Relaxed structures: In0.1875Ga0.8125As0.6875Sb0.3125/GaAs0.4375Sb0.5625 on InP(001)

Each layer is strained to the substrate's lattice, and an alloy is one quasirandom cell.

A superlattice of the two layers (As27Ga44In4Sb21), relaxed in r2SCAN:
96
Lattice="8.3226 0 0 0 8.3226 0 0 0 35.3803" pbc="T T T"
In 0.083 0.08 0.782
Ga 0.032 4.088 0.825
Ga 4.062 0.013 0.861
Ga 4.133 4.148 0.867
As 6.234 4.124 2.223
As 2.09 4.135 2.27
As 2.147 0.015 2.364
Sb 6.167 0.021 2.368
Ga 2.124 2.098 3.716
Ga 6.231 6.105 3.7
Ga 2.096 6.218 3.66
Ga 6.202 2.206 3.793
As 0.005 6.147 5.001
As 0.025 2.175 5.052
As 4.16 6.22 5.074
As 4.136 2.097 5.196
Ga 0.07 4.184 6.455
Ga 4.078 4.212 6.488
Ga 4.173 8.264 6.549
In 8.295 8.304 6.514
As 2.068 4.279 7.861
Sb 6.237 4.174 7.975
As 2.155 8.197 7.972
As 6.16 8.29 8.068
In 2.116 2.124 9.32
Ga 2.033 6.184 9.416
Ga 6.186 2.003 9.459
Ga 6.298 6.295 9.537
As 0.039 6.146 10.894
Sb 8.268 2.165 10.989
Sb 4.127 6.223 11.03
Sb 4.191 2.101 11.126
Ga 8.313 4.273 12.546
In 0.12 8.201 12.491
Ga 4.044 8.297 12.602
Ga 4.187 4.197 12.685
As 2.062 4.197 13.988
As 6.275 4.221 14.052
As 2.147 8.304 14.117
Sb 6.183 8.289 14.063
Ga 2.072 2.122 15.39
Ga 6.264 2.172 15.459
Ga 2.112 6.214 15.456
Ga 6.227 6.175 15.564
As 0.028 2.09 16.809
As 4.146 2.113 16.79
As 0.038 6.245 16.838
As 4.138 6.217 16.906
Ga 0.076 0.008 18.209
Ga 4.091 0.044 18.221
Ga 4.152 4.121 18.224
Ga 0.024 4.163 18.169
As 2.072 0.037 19.673
Sb 6.256 0.027 19.741
Sb 2.067 4.143 19.749
Sb 6.27 4.136 19.757
Ga 2.082 6.363 21.121
Ga 2.015 1.979 21.218
Ga 6.24 6.247 21.284
Ga 6.351 2.076 21.372
As 0.077 2.056 22.749
Sb 4.125 2.06 22.788
Sb 0.059 6.261 22.765
Sb 4.101 6.264 22.78
Ga 0.1 0.107 24.244
Ga 0.115 4.05 24.222
Ga 4.039 4.16 24.342
Ga 4.055 0.001 24.374
As 2.034 0.031 25.766
Sb 6.279 0.031 25.751
As 2.038 4.129 25.768
Sb 6.274 4.128 25.76
Ga 1.984 6.246 27.104
Ga 2.063 2.075 27.197
Ga 6.368 6.261 27.272
Ga 6.247 2.056 27.367
As 4.11 2.041 28.638
As 0.043 2.067 28.662
As 0.063 6.266 28.656
Sb 4.128 6.268 28.652
Ga 4.147 4.038 30.035
Ga 0.022 4.167 29.984
Ga 0.104 0.009 30.082
Ga 4.046 0.112 30.184
Sb 6.271 0.041 31.612
As 2.039 0.051 31.636
Sb 2.073 4.139 31.568
Sb 6.253 4.124 31.566
Ga 2.096 6.317 33.009
Ga 1.98 2.044 33.13
Ga 6.203 6.23 33.107
Ga 6.354 2.099 33.23
As 0.038 2.18 34.635
Sb 0.021 6.159 34.58
Sb 4.133 2.074 34.657
Sb 4.116 6.252 34.676
